Relaxed point defects in In2ZnSnN4 (Pmn21)

Each is one defect in a periodic cell, named by the atoms that it adds and removes. Nearby atoms may have rearranged, and its site needn't be the most stable one. Unless it was free, the lattice is the bulk crystal's, which may come from another functional.

N in place of one Zn atom (In16N33Sn8Zn7, charge -2, atomic moments summing to 0.7 μB), loosely relaxed in r2SCAN:
64
Lattice="6.9153 5.9987 -5.598 6.9153 -5.9987 -5.598 -6.9153 5.9987 -5.598" pbc="T T T"
N 6.913 4.782 -14.789
In 5.182 4.024 -13.938
In 8.615 3.976 -13.926
N 3.449 0.906 -11.877
N 6.905 0.915 -11.919
N 10.359 0.916 -11.941
N 3.489 6.919 -11.907
N 1.715 4.049 -11.815
N 5.19 4.014 -11.771
N 8.616 4.04 -11.758
N 1.762 10.019 -11.842
In 1.714 1.974 -11.222
In 5.19 1.965 -11.171
In 8.638 1.969 -11.165
Zn 3.48 4.99 -11.204
Sn 6.887 5.182 -11.164
In 1.765 7.979 -11.157
Sn 0.012 10.959 -11.185
N -2.237 2.146 -9.174
N 3.502 5.054 -9.162
N 3.439 -0.991 -9.108
N 6.887 -0.97 -9.1
N 10.344 -0.982 -9.122
N -0.019 5.071 -9.106
N 5.127 1.892 -8.996
N 8.483 1.87 -8.998
N 1.852 2.062 -9.023
N 6.917 4.981 -9.046
N -1.761 7.925 -8.961
N 1.747 7.893 -8.995
N 0.488 1.895 -8.555
In 5.178 -2.06 -8.411
In 8.62 -2.023 -8.398
Sn 10.245 0.937 -8.379
Zn 6.838 0.95 -8.356
In 8.664 3.945 -8.418
In -1.741 3.987 -8.376
In 5.186 3.962 -8.386
Sn -3.485 6.953 -8.363
Zn -0.017 6.997 -8.371
Sn 3.502 6.97 -8.406
Sn 3.47 0.889 -8.289
In 1.761 4.179 -8.347
N 0.314 1.489 -7.372
N 6.911 -5.092 -6.312
N 6.92 0.948 -6.295
N 5.194 -1.961 -6.24
N 3.48 0.916 -6.232
N -1.722 4 -6.199
N 5.162 4.029 -6.227
N 1.756 4.08 -6.2
In -1.519 1.833 -5.744
In 5.178 -4.047 -5.57
Zn 3.452 -1.038 -5.55
Sn 6.897 -0.982 -5.584
In 1.671 1.944 -5.624
Zn -3.454 4.956 -5.576
Sn -0.01 4.994 -5.572
Zn 3.473 5.012 -5.575
In 5.196 1.992 -5.519
N 3.441 -0.934 -3.512
N -1.695 1.903 -3.473
N 1.705 1.919 -3.424
Zn -0.012 0.921 -2.787

N in place of one Zn atom (In16N33Sn8Zn7, charge -4, atomic moments summing to 0.7 μB), loosely relaxed in r2SCAN:
64
Lattice="6.9153 5.9987 -5.598 6.9153 -5.9987 -5.598 -6.9153 5.9987 -5.598" pbc="T T T"
N 6.856 4.286 -14.94
In 5.119 3.917 -13.894
In 8.632 3.96 -13.923
Sn 3.48 6.991 -13.929
N 3.396 0.894 -11.904
N 6.89 0.976 -11.915
N 10.398 0.975 -11.878
N 1.747 10.027 -11.857
N 8.613 4.017 -11.764
N 1.696 4.133 -11.838
N 3.605 6.999 -11.847
N 5.078 3.93 -11.74
In 1.721 2.039 -11.195
Zn 3.46 5.032 -11.16
Sn -0.024 5.061 -11.151
Sn 6.816 5.113 -11.206
In 5.115 1.909 -11.105
In 8.634 1.968 -11.143
In 1.787 8 -11.125
N 2.394 2.394 -9.261
N 3.409 -0.927 -9.089
N 6.914 -0.932 -9.107
N 10.391 -0.929 -9.1
N -1.961 2.128 -9.085
N 6.885 5.007 -9.06
N -0.019 5.083 -9.081
N 3.504 5.151 -9.127
N 8.627 1.88 -8.971
N -1.809 7.846 -8.989
N 1.78 7.879 -8.97
N 5.297 1.848 -8.938
N 0.653 0.632 -8.74
In 8.643 -1.967 -8.392
In 5.174 -1.948 -8.384
In 5.132 3.946 -8.449
In 8.617 3.959 -8.415
Zn -0.014 7.018 -8.371
Sn 3.486 1.003 -8.335
Zn 6.962 0.957 -8.306
In -1.776 4.071 -8.344
In 1.769 4.139 -8.344
Sn 3.529 7.009 -8.34
N -0.053 1.006 -7.943
N 6.909 -5.074 -6.258
N 3.279 1.003 -6.259
N 6.907 1.001 -6.253
N 5.111 4.039 -6.287
N 5.151 -1.866 -6.219
N -1.779 4.133 -6.183
N 1.77 4.183 -6.191
In 5.191 -3.953 -5.564
Zn 3.375 -0.96 -5.578
In -1.448 2.013 -5.559
In 1.444 2.059 -5.563
Sn 6.882 4.935 -5.629
Zn -3.515 5.007 -5.562
Sn -0.013 5.05 -5.587
Zn 3.485 5.053 -5.556
In 5.11 2.019 -5.537
N 3.396 -0.947 -3.542
N -1.679 1.987 -3.357
N 1.696 1.954 -3.357
Sn 3.385 0.936 -2.762
Zn -0.001 0.941 -2.728

N in place of one Sn atom (In16N33Sn7Zn8, charge +1), loosely relaxed in r2SCAN:
64
Lattice="6.9153 5.9987 -5.598 6.9153 -5.9987 -5.598 -6.9153 5.9987 -5.598" pbc="T T T"
N 6.916 5.048 -14.707
In 5.16 4.027 -13.986
In 8.648 3.984 -14.015
N 6.919 0.929 -11.995
N 3.475 0.807 -11.915
N 10.445 1.037 -11.868
N 3.462 6.918 -11.925
N 1.971 3.945 -11.769
N 5.277 4.016 -11.823
N 8.681 4.033 -11.828
N 1.68 9.882 -11.756
In 5.171 1.947 -11.22
In 1.762 1.957 -11.247
In 8.628 1.97 -11.173
Zn 3.543 4.969 -11.233
Sn 6.95 5.026 -11.179
Sn -0.003 10.988 -11.18
In 1.661 7.747 -11.144
N -0.243 5.189 -9.645
N 6.984 -0.973 -9.17
N 10.361 -0.945 -9.191
N 3.499 5.119 -9.164
N 3.489 -0.969 -9.099
N 1.683 1.932 -9.054
N 6.919 5.056 -9.103
N 5.183 1.911 -9.008
N 8.586 1.9 -8.967
N -1.734 1.954 -9.006
N -1.775 7.943 -9.017
N 1.723 7.896 -8.997
In 1.697 4.065 -8.746
In -1.772 4.026 -8.456
Zn 6.872 0.891 -8.445
Zn -0.012 0.973 -8.371
Sn 3.413 0.98 -8.413
Sn 10.366 0.955 -8.403
In 5.175 4.001 -8.414
Zn -0.043 7.045 -8.443
In 5.276 -1.88 -8.312
In 8.611 3.97 -8.333
Sn 3.492 7.006 -8.346
In 8.67 -1.982 -8.25
N 1.716 4.12 -6.466
N 6.929 -5.091 -6.365
N 3.408 0.948 -6.336
N -0.019 0.95 -6.321
N -1.696 4.043 -6.293
N 5.191 4.008 -6.236
N 6.724 0.44 -6.086
N 5.573 -1.632 -6.006
In 1.69 2.087 -5.658
In -1.744 2.002 -5.568
In 5.099 1.974 -5.566
Zn -3.449 4.908 -5.579
Sn 0.027 5.011 -5.643
Zn 3.443 5.027 -5.644
In 5.31 -3.972 -5.539
Zn 3.28 -0.868 -5.523
N 6.348 -0.692 -5.389
N 3.395 -0.954 -3.535
N 1.719 1.973 -3.479
N -1.719 2.038 -3.356
Zn 0.013 1.002 -2.822
Sn 3.403 0.977 -2.783

N in place of one Sn atom (In16N33Sn7Zn8, charge -1), loosely relaxed in r2SCAN:
64
Lattice="6.9153 5.9987 -5.598 6.9153 -5.9987 -5.598 -6.9153 5.9987 -5.598" pbc="T T T"
N 6.929 5.04 -14.705
In 5.17 4.027 -13.984
In 8.679 3.98 -14.025
N 6.93 0.933 -11.986
N 3.483 6.904 -11.961
N 3.494 0.808 -11.906
N 10.458 1.028 -11.881
N 5.299 4.014 -11.821
N 8.716 4.048 -11.837
N 1.695 9.864 -11.751
N 1.949 3.953 -11.742
In 1.767 1.946 -11.25
In 5.19 1.947 -11.203
In 8.651 1.976 -11.188
Zn 3.554 4.969 -11.242
Sn 6.982 5.03 -11.189
In 1.664 7.71 -11.16
Sn 0.014 10.981 -11.179
N -0.169 5.183 -9.597
N 6.978 -0.981 -9.157
N 10.369 -0.95 -9.192
N 3.523 5.1 -9.171
N 3.535 -0.985 -9.089
N 1.717 1.918 -9.066
N -1.717 1.969 -9.059
N 6.938 5.043 -9.114
N 5.21 1.906 -8.995
N 8.601 1.9 -8.985
N 1.74 7.893 -9.001
N -1.768 7.953 -9.011
In 1.682 4.075 -8.816
In -1.742 4.052 -8.48
Zn 6.896 0.874 -8.39
Zn -0.003 0.989 -8.402
Sn 3.437 0.967 -8.404
Sn 10.391 0.967 -8.434
In 5.191 4.001 -8.414
Zn -0.032 7.028 -8.439
Sn 3.512 6.993 -8.36
In 8.628 3.963 -8.326
In 8.67 -1.973 -8.233
In 5.308 -1.945 -8.226
N 1.72 4.129 -6.488
N 6.953 -5.114 -6.373
N 0.002 0.946 -6.347
N 3.394 0.993 -6.334
N -1.686 4.041 -6.307
N 5.195 4.029 -6.239
N 6.711 0.539 -6.042
N 5.383 -1.457 -5.889
In 1.688 2.108 -5.664
Zn 3.444 5.036 -5.656
In 5.336 -3.869 -5.628
In -1.736 1.991 -5.6
In 5.113 1.989 -5.571
Zn -3.43 4.897 -5.571
Sn 0.034 5.007 -5.639
Zn 3.365 -0.863 -5.533
N 6.32 -0.619 -5.329
N 3.389 -0.944 -3.517
N 1.726 1.982 -3.476
N -1.706 1.994 -3.415
Zn 0.019 0.994 -2.83
Sn 3.414 0.981 -2.779

N in place of one Sn atom (In16N33Sn7Zn8, charge -3), loosely relaxed in r2SCAN:
64
Lattice="6.9153 5.9987 -5.598 6.9153 -5.9987 -5.598 -6.9153 5.9987 -5.598" pbc="T T T"
N 6.889 5.078 -14.692
In 8.635 4.03 -13.995
Sn 3.417 7.003 -13.952
In 5.107 4.059 -13.933
N 2.41 3.743 -12.117
N 3.483 0.825 -11.896
N 10.382 1.019 -11.896
N 3.336 6.998 -11.878
N 6.903 1.111 -11.82
N 5.313 4.142 -11.784
N 8.735 4.12 -11.81
N 1.707 10.046 -11.775
In 1.757 2.021 -11.225
In 5.106 2.068 -11.219
Zn 3.465 5.051 -11.213
Sn 7.008 5.084 -11.161
In 1.406 7.845 -11.19
Sn 0 11.053 -11.172
In 8.65 2.053 -11.142
N 6.949 -1.009 -9.395
N 10.378 -0.86 -9.18
N 3.484 5.097 -9.157
N 3.426 -0.906 -9.129
N 6.939 5.082 -9.088
N 1.728 1.945 -9.03
N 8.576 1.95 -8.951
N -1.76 1.97 -9.023
N 5.169 1.973 -9.027
N -1.768 7.997 -8.989
N 1.721 7.966 -8.997
In 5.221 -1.928 -8.558
Zn 6.829 0.826 -8.583
In 1.751 4.03 -8.458
In 8.62 -1.95 -8.433
Zn -0.008 1.011 -8.389
Sn 3.465 0.998 -8.361
In -1.761 4.034 -8.387
In 5.196 4.041 -8.38
Sn -3.478 7.01 -8.358
Sn 3.437 7.004 -8.372
In 8.651 4.03 -8.324
N -0.002 5.123 -8.258
Zn -0.033 7.093 -8.313
N 6.847 -0.227 -6.567
N 5.221 -1.874 -6.351
N 6.915 -5.013 -6.318
N 0.024 1.001 -6.329
N 3.57 1.014 -6.29
N -1.809 3.994 -6.177
N 1.87 4.053 -6.245
N 5.185 4.132 -6.228
N 6.461 -1.243 -5.954
Sn 0.023 5.037 -5.959
In 5.212 -3.933 -5.602
Zn 3.508 -0.899 -5.599
In -1.777 1.967 -5.584
In 1.795 2.039 -5.596
In 5.431 1.982 -5.595
Zn -3.48 4.961 -5.582
Zn 3.489 5.055 -5.595
N 3.443 -0.92 -3.556
N 1.703 1.917 -3.459
N -1.739 1.945 -3.409
Zn 0.006 1.019 -2.784

N in place of one Sn atom (In16N33Sn7Zn8, charge +2, atomic moments summing to 0.7 μB), loosely relaxed in r2SCAN:
64
Lattice="6.9153 5.9987 -5.598 6.9153 -5.9987 -5.598 -6.9153 5.9987 -5.598" pbc="T T T"
N 6.92 5.058 -14.711
In 5.181 4.019 -13.996
In 8.646 3.993 -14.009
N 6.918 0.929 -11.997
N 3.455 0.857 -11.909
N 10.43 1.027 -11.877
N 2.087 3.89 -11.898
N 3.448 6.93 -11.915
N 5.235 4.018 -11.824
N 8.661 4.037 -11.824
N 1.68 9.908 -11.771
In 1.723 1.909 -11.203
In 5.183 1.949 -11.211
In 8.625 1.972 -11.174
Zn 3.557 5.021 -11.203
Sn 6.928 5.027 -11.181
Sn -0.011 10.984 -11.182
In 1.661 7.794 -11.141
N -0.185 5.15 -9.645
N 6.957 -0.963 -9.166
N 10.386 -0.938 -9.188
N 3.472 5.109 -9.152
N 3.481 -0.96 -9.109
N 6.909 5.059 -9.106
N 5.184 1.915 -9.006
N 8.587 1.899 -8.968
N -1.739 1.953 -9.003
N 1.683 1.956 -9.036
N -1.766 7.932 -9.023
N 1.719 7.91 -8.997
In 1.712 4.059 -8.592
Zn 6.876 0.906 -8.45
In -1.763 4.023 -8.466
In 8.668 -1.984 -8.41
Zn -0.023 0.974 -8.368
Sn 3.421 0.98 -8.411
Sn 10.363 0.963 -8.394
In 5.174 4.002 -8.412
Zn -0.032 7.043 -8.446
Sn 3.483 7.014 -8.353
In 5.253 -1.883 -8.311
In 8.608 3.973 -8.348
N 6.909 -5.084 -6.361
N 1.714 4.108 -6.385
N 3.415 0.942 -6.339
N -0.034 0.951 -6.322
N -1.715 4.059 -6.3
N 5.191 3.998 -6.236
N 6.756 0.424 -6.08
N 5.603 -1.65 -6.006
In 1.685 2.05 -5.651
In -1.751 2.018 -5.571
In 5.11 1.961 -5.572
Zn -3.463 4.924 -5.587
Sn 0.002 5.018 -5.641
Zn 3.461 5.03 -5.636
In 5.276 -3.984 -5.534
Zn 3.278 -0.874 -5.527
N 6.406 -0.725 -5.396
N 3.404 -0.956 -3.539
N 1.72 1.953 -3.474
N -1.724 2.038 -3.36
Zn -0.001 0.999 -2.822
Sn 3.415 0.968 -2.786

N in place of one Sn atom (In16N33Sn7Zn8, charge -2, atomic moments summing to 0.7 μB), loosely relaxed in r2SCAN:
64
Lattice="6.9153 5.9987 -5.598 6.9153 -5.9987 -5.598 -6.9153 5.9987 -5.598" pbc="T T T"
N 6.916 5.063 -14.695
In 5.169 4.019 -13.972
In 8.648 3.978 -14.019
Sn 3.478 6.973 -13.987
N 3.471 0.84 -11.923
N 10.456 1.047 -11.878
N 1.944 3.974 -11.895
N 3.422 6.929 -11.916
N 6.937 1.099 -11.84
N 5.256 4.07 -11.811
N 8.719 4.069 -11.835
N 1.663 9.914 -11.776
In 1.761 2.027 -11.25
In 5.149 1.997 -11.188
Zn 3.47 4.98 -11.222
Sn 6.972 5.034 -11.197
In 1.555 7.736 -11.215
Sn 0.003 11.022 -11.168
In 8.677 2.016 -11.123
N 6.995 -0.982 -9.388
N 10.402 -0.919 -9.159
N 3.503 5.089 -9.156
N 3.431 -0.935 -9.142
N 1.719 1.938 -9.059
N -1.727 1.97 -9.065
N 6.941 5.055 -9.119
N 5.161 1.938 -9.008
N 1.718 7.909 -9.046
N -1.744 7.951 -9.039
N 8.613 1.917 -8.935
In 5.268 -1.886 -8.574
Zn 6.859 0.845 -8.567
In 1.751 4.025 -8.491
In 8.633 -1.958 -8.376
Zn 0 1.009 -8.398
Sn 3.424 0.978 -8.388
In -1.755 4.01 -8.366
In 5.196 4.016 -8.402
Sn 3.461 6.988 -8.36
In 8.648 3.998 -8.342
Zn -0.019 7.061 -8.323
N -0.005 5.093 -8.221
N 6.682 0.372 -6.44
N 6.931 -5.057 -6.339
N 5.446 -1.613 -6.345
N -0.007 0.963 -6.336
N 3.437 0.96 -6.318
N 1.9 4.044 -6.258
N -1.809 3.986 -6.159
N 5.22 4.041 -6.234
Sn 0.048 5.022 -5.967
N 6.436 -0.804 -5.832
In 5.302 -3.835 -5.633
Zn 3.445 -0.916 -5.601
In -1.763 1.961 -5.555
In 1.722 2.044 -5.59
In 5.194 1.953 -5.61
Zn -3.495 4.93 -5.592
Zn 3.509 5.044 -5.59
N 3.443 -0.964 -3.571
N 1.729 1.929 -3.436
N -1.722 1.972 -3.366
Zn 0.019 0.992 -2.794
Sn 3.45 0.964 -2.794

N in place of one In atom (In15N33Sn8Zn8, charge +2), loosely relaxed in r2SCAN:
64
Lattice="6.9153 5.9987 -5.598 6.9153 -5.9987 -5.598 -6.9153 5.9987 -5.598" pbc="T T T"
N 6.953 5.096 -14.725
In 5.221 4.046 -14.008
In 8.658 4.035 -13.951
N 2.809 1.339 -11.983
N 6.761 1.003 -11.914
N 10.437 0.967 -11.878
N 1.581 3.328 -11.89
N 3.445 6.953 -11.917
N 1.61 1.995 -11.843
N 5.222 4.076 -11.838
N 8.666 4.062 -11.788
N 1.773 9.997 -11.825
In 8.602 1.979 -11.206
In 4.986 2.062 -11.194
Sn 6.95 5.027 -11.152
Sn 0.178 11.105 -11.173
Zn 3.758 5.173 -11.107
In 1.711 7.931 -11.14
N 3.458 -0.926 -9.141
N 6.918 -0.934 -9.079
N 10.39 -0.94 -9.108
N 0.016 5.066 -9.142
N 3.498 5.089 -9.143
N 6.935 5.068 -9.067
N 8.632 1.929 -9.035
N -1.728 1.95 -9.02
N 5.172 1.961 -9.04
N 1.713 7.949 -8.964
N -1.768 7.955 -8.967
In 8.664 -2.044 -8.582
N 1.707 1.969 -8.461
In 5.175 -1.961 -8.386
Zn -0.019 0.997 -8.365
Sn 3.464 0.986 -8.36
Zn 6.908 0.996 -8.404
Sn 10.364 0.986 -8.4
In -1.712 4.023 -8.383
In 1.763 4.049 -8.418
In 5.205 4.017 -8.351
In 8.661 3.979 -8.4
Zn -0.035 6.986 -8.37
Sn 3.461 6.996 -8.351
N 7.358 -4.748 -6.265
N 6.968 0.837 -6.345
N -0.08 0.917 -6.298
N 3.567 0.931 -6.269
N 5.136 -1.952 -6.224
N -1.739 4.105 -6.213
N 5.317 4.145 -6.179
N 1.742 4.202 -6.211
In 1.726 2.033 -5.939
In 5.253 -3.968 -5.574
Sn 6.873 -1.089 -5.59
Zn 3.459 -0.963 -5.562
In -1.731 2.022 -5.582
In 5.259 1.994 -5.566
Zn 3.501 5.036 -5.575
Sn -0.01 5.084 -5.57
Zn -3.48 4.823 -5.512
N 1.677 1.958 -3.681
N 3.462 -0.938 -3.491
N -1.737 1.969 -3.397
Zn 0.021 1.044 -3.041
Sn 3.337 1.023 -2.953

N in place of one In atom (In15N33Sn8Zn8, charge -2), loosely relaxed in r2SCAN:
64
Lattice="6.9153 5.9987 -5.598 6.9153 -5.9987 -5.598 -6.9153 5.9987 -5.598" pbc="T T T"
N 6.89 5.011 -14.7
In 5.146 4.006 -13.995
In 8.616 4 -14.001
Sn 3.458 6.984 -13.984
N 3.214 0.965 -12.018
N 6.825 0.996 -11.914
N 10.421 0.983 -11.882
N 1.795 4.309 -11.914
N 3.457 7.057 -11.91
N 8.627 4.031 -11.824
N 5.146 4.058 -11.821
N 1.602 10.087 -11.769
N 2.034 1.583 -11.519
In 5.037 2.005 -11.218
In 8.637 1.974 -11.189
Sn 6.892 4.986 -11.169
Zn 3.447 5.088 -11.216
In 1.67 7.992 -11.181
N 10.369 -0.919 -9.154
N -0.018 5.078 -9.152
N 3.478 5.084 -9.157
N 3.449 -0.977 -9.15
N 6.882 -0.937 -9.12
N 5.142 1.929 -9.062
N 6.901 5.033 -9.093
N -1.715 1.937 -9.007
N 8.622 1.933 -9.013
N -1.759 7.914 -8.971
N 1.742 7.918 -9.001
In 1.731 4.022 -8.489
In 5.185 -1.994 -8.354
In 8.643 -1.992 -8.392
Sn 3.446 0.939 -8.363
Zn 6.884 0.982 -8.392
N 1.687 1.935 -8.351
In -1.72 4.001 -8.416
In 5.15 3.988 -8.367
Zn -0.014 6.971 -8.372
Zn -0.044 0.926 -8.341
In 8.615 3.988 -8.334
Sn 3.484 6.973 -8.348
N 7.846 -4.557 -6.517
N 3.528 0.796 -6.28
N -0.096 0.894 -6.265
N 6.869 0.97 -6.344
N 1.682 4.181 -6.272
N 5.248 -2.065 -6.193
N 5.087 3.971 -6.212
N -1.781 4.108 -6.226
In 1.732 2.013 -5.927
In 5.461 -4.168 -5.588
Zn 3.49 -1.104 -5.593
Sn 6.963 -0.989 -5.64
In -1.73 2.031 -5.55
In 5.161 1.95 -5.561
Zn -3.556 4.963 -5.589
Zn 3.421 5.023 -5.602
Sn -0.035 5.063 -5.588
Sn 6.752 5.174 -5.61
N 1.767 2.024 -3.698
N 3.427 -1.014 -3.546
N -1.669 1.925 -3.358
Sn 3.36 0.957 -2.961
Zn 0.159 1.012 -2.94

N in place of one In atom (In15N33Sn8Zn8, charge +3, atomic moments summing to 0.7 μB), loosely relaxed in r2SCAN:
64
Lattice="6.9153 5.9987 -5.598 6.9153 -5.9987 -5.598 -6.9153 5.9987 -5.598" pbc="T T T"
N 6.959 5.094 -14.724
In 5.219 4.044 -14.022
In 8.655 4.016 -13.956
N 6.773 0.992 -11.924
N 10.427 0.957 -11.891
N 2.816 1.364 -11.941
N 1.581 3.351 -11.851
N 5.237 4.093 -11.852
N 3.451 6.943 -11.923
N 1.61 2.012 -11.808
N 8.673 4.064 -11.795
N 1.775 10.002 -11.835
In 8.605 1.981 -11.21
In 5.016 2.078 -11.202
Sn 6.964 5.039 -11.17
In 1.709 7.928 -11.157
Sn 0.178 11.097 -11.173
Zn 3.751 5.158 -11.111
N 3.46 -0.94 -9.142
N 6.921 -0.938 -9.087
N 10.384 -0.945 -9.118
N 0.007 5.057 -9.14
N 3.493 5.074 -9.144
N 6.935 5.078 -9.085
N 8.631 1.932 -9.038
N -1.728 1.951 -9.024
N 5.172 1.966 -9.046
N 1.71 7.94 -8.98
N -1.775 7.951 -8.973
N 1.7 1.947 -8.679
In 8.665 -2.02 -8.524
In 5.187 -1.98 -8.392
Zn -0.045 0.983 -8.371
Sn 3.515 0.951 -8.362
Zn 6.916 0.992 -8.409
Sn 10.361 0.982 -8.407
In -1.729 4.025 -8.387
In 5.214 4.026 -8.354
In 8.657 3.984 -8.409
In 1.753 4.088 -8.401
Zn -0.037 6.988 -8.381
Sn 3.457 6.992 -8.364
N 6.95 0.84 -6.35
N -0.019 0.953 -6.329
N 3.511 0.973 -6.293
N 7.362 -4.731 -6.225
N 5.124 -1.94 -6.232
N -1.736 4.094 -6.218
N 1.743 4.148 -6.225
N 5.315 4.146 -6.185
In 1.73 2.041 -5.738
In 5.229 -3.959 -5.579
Sn 6.859 -1.083 -5.588
Zn 3.448 -0.958 -5.568
In -1.724 2.011 -5.599
In 5.254 2.003 -5.571
Zn 3.508 5.035 -5.58
Sn -0.012 5.074 -5.574
Zn -3.472 4.794 -5.511
N 1.675 1.963 -3.576
N 3.456 -0.924 -3.501
N -1.735 1.955 -3.412
Zn 0.006 1.035 -2.998
Sn 3.349 1.017 -2.893

N in place of one In atom (In15N33Sn8Zn8, charge +1, atomic moments summing to 0.7 μB), loosely relaxed in r2SCAN:
64
Lattice="6.9153 5.9987 -5.598 6.9153 -5.9987 -5.598 -6.9153 5.9987 -5.598" pbc="T T T"
N 6.951 5.096 -14.728
In 5.216 4.041 -14.016
In 8.654 4.036 -13.953
N 2.839 1.332 -11.957
N 6.76 1.01 -11.912
N 10.44 0.973 -11.879
N 1.604 3.365 -11.92
N 3.439 6.939 -11.915
N 1.631 1.999 -11.81
N 5.216 4.071 -11.842
N 8.661 4.068 -11.786
N 1.763 10.009 -11.824
In 8.604 1.983 -11.205
In 4.967 2.054 -11.191
Sn 0.004 4.877 -11.191
Sn 0.168 11.137 -11.182
Sn 6.936 5.032 -11.148
Zn 3.703 5.125 -11.124
In 1.708 7.939 -11.146
N 3.458 -0.927 -9.141
N 6.914 -0.932 -9.09
N 10.379 -0.944 -9.109
N 0.015 5.064 -9.139
N 3.493 5.087 -9.145
N 6.929 5.074 -9.065
N 8.633 1.935 -9.033
N -1.73 1.95 -9.024
N 5.175 1.962 -9.035
N 1.715 7.949 -8.968
N -1.757 7.954 -8.981
In 8.65 -2.058 -8.547
N 1.703 1.965 -8.454
In 5.179 -1.962 -8.381
Zn -0.023 0.994 -8.364
Sn 3.464 0.988 -8.363
Zn 6.908 0.99 -8.4
Sn 10.364 0.981 -8.4
In -1.719 4.026 -8.39
In 1.758 4.045 -8.417
In 8.66 3.991 -8.4
Zn -0.038 6.987 -8.372
Sn 3.463 6.995 -8.353
In 5.204 4.02 -8.349
N 7.354 -4.752 -6.364
N 6.977 0.819 -6.342
N -0.088 0.919 -6.302
N 3.575 0.926 -6.277
N 5.154 -1.955 -6.219
N -1.751 4.107 -6.214
N 5.313 4.145 -6.177
N 1.737 4.203 -6.216
In 1.729 2.028 -5.926
In 5.283 -3.979 -5.583
Zn 3.471 -0.965 -5.559
In -1.737 2.016 -5.574
In 5.269 1.985 -5.57
Zn 3.495 5.037 -5.571
Sn -0.014 5.084 -5.574
Zn -3.492 4.87 -5.524
N 1.683 1.953 -3.694
N 3.461 -0.929 -3.493
N -1.734 1.965 -3.394
Zn 0.042 1.053 -2.962
Sn 3.338 1.037 -2.921

N in place of one In atom (In15N33Sn8Zn8, charge -1, atomic moments summing to 0.7 μB), loosely relaxed in r2SCAN:
64
Lattice="6.9153 5.9987 -5.598 6.9153 -5.9987 -5.598 -6.9153 5.9987 -5.598" pbc="T T T"
N 6.919 5.043 -14.73
In 5.165 4.024 -13.988
In 8.647 4.01 -13.979
Sn 3.481 6.983 -14.012
N 2.941 0.95 -11.966
N 6.792 1.018 -11.912
N 10.504 1.009 -11.886
N 1.767 4.201 -11.877
N 3.495 6.998 -11.939
N 5.155 4.038 -11.823
N 8.641 4.051 -11.814
N 1.751 9.967 -11.812
N 1.752 1.4 -11.438
In 4.945 1.989 -11.223
In 8.644 1.977 -11.214
Zn 3.438 5.041 -11.233
Sn 6.89 4.988 -11.165
In 1.731 7.914 -11.172
Sn 0.073 10.993 -11.201
N 3.453 -0.949 -9.15
N 10.383 -0.928 -9.153
N -0.011 5.104 -9.157
N 3.489 5.094 -9.167
N 6.903 -0.912 -9.122
N -1.688 1.944 -9.054
N 5.136 1.939 -9.064
N 6.922 5.032 -9.088
N 8.645 1.92 -9.047
N -1.793 7.933 -8.954
N 1.738 7.925 -8.984
In 1.736 4.049 -8.49
In 5.199 -1.961 -8.386
In 8.641 -1.987 -8.38
Zn -0.013 0.963 -8.362
Zn 6.894 1.003 -8.406
In -1.707 4.024 -8.422
In 5.166 4 -8.4
In 8.65 3.968 -8.385
Zn -0.038 6.988 -8.368
Sn 3.495 6.981 -8.361
Sn 3.443 0.962 -8.349
N 1.696 1.97 -8.322
N 7.474 -5.021 -6.406
N 6.884 1.005 -6.351
N -0.085 0.887 -6.29
N 3.541 0.874 -6.261
N 1.73 4.223 -6.266
N 5.236 -1.96 -6.223
N -1.738 4.102 -6.236
N 5.204 4.095 -6.223
In 1.718 2.046 -5.912
In 5.441 -4.005 -5.615
Zn 3.487 -1.032 -5.585
Sn 6.973 -0.951 -5.644
In -1.718 2.017 -5.567
Zn -3.497 4.923 -5.579
Sn -0.007 5.084 -5.587
Zn 3.464 5.059 -5.591
In 5.186 2.003 -5.548
N 1.698 2.026 -3.669
N 3.442 -0.979 -3.537
N -1.687 1.953 -3.377
Zn 0.105 1.012 -2.934
Sn 3.302 0.984 -2.925

Zn in place of one N atom (In16N31Sn8Zn9, charge +1), loosely relaxed in r2SCAN:
64
Lattice="6.9153 5.9987 -5.598 6.9153 -5.9987 -5.598 -6.9153 5.9987 -5.598" pbc="T T T"
N 6.924 5.002 -14.743
In 5.189 4.023 -13.993
In 8.691 4.072 -13.984
Sn 3.452 6.914 -13.985
N 10.364 0.915 -11.921
N 3.425 0.963 -11.883
N 6.911 0.98 -11.864
N 1.708 4.06 -11.871
N 3.449 6.915 -11.918
N 1.753 10.083 -11.861
N 5.179 4.061 -11.827
N 8.662 4.059 -11.813
In 1.685 2.019 -11.159
In 5.148 2.01 -11.169
In 8.696 2 -11.167
Zn 3.411 4.996 -11.195
Sn 6.925 5.008 -11.19
In 1.729 8.01 -11.25
Zn -1.281 5.868 -9.455
N 3.451 -0.896 -9.157
N 10.376 -0.998 -9.146
N 6.912 -0.91 -9.12
N -1.73 1.824 -9.061
N 3.316 5.014 -9.135
N 6.945 5.032 -9.117
N 1.76 7.996 -9.057
N 1.698 1.942 -9.003
N 5.161 1.986 -9.029
N 8.702 1.961 -9.035
N -1.725 7.865 -9.044
In 5.162 -2.016 -8.517
Zn 6.92 1.054 -8.512
In 8.624 -2.002 -8.442
Zn 0.012 0.918 -8.413
Sn 3.451 1.005 -8.393
In 5.139 4.048 -8.419
In 8.725 4.015 -8.421
Sn 3.431 6.935 -8.384
In 1.537 4.01 -8.341
Zn 0.144 7.412 -8.155
In -1.543 3.715 -8.143
N 6.949 1.07 -6.525
N 5.16 -1.99 -6.379
N 0.002 0.915 -6.362
N 6.92 -5.053 -6.34
N 3.472 0.943 -6.318
N 1.74 4.048 -6.162
N 5.184 4.1 -6.249
N -1.761 3.996 -6.029
Sn 6.887 -0.9 -5.829
Zn 3.505 -1.008 -5.66
In 5.214 2.04 -5.719
In 5.182 -4.004 -5.641
In 1.723 1.964 -5.621
Zn -3.482 5.026 -5.584
Sn 0.004 5.019 -5.581
Zn 3.457 5.004 -5.595
Sn 6.932 5.028 -5.621
In -1.728 1.881 -5.54
N 3.683 -0.931 -3.518
N -1.745 1.867 -3.404
N 1.685 1.918 -3.448
Zn -0.019 0.958 -2.776
Sn 3.361 1 -2.726
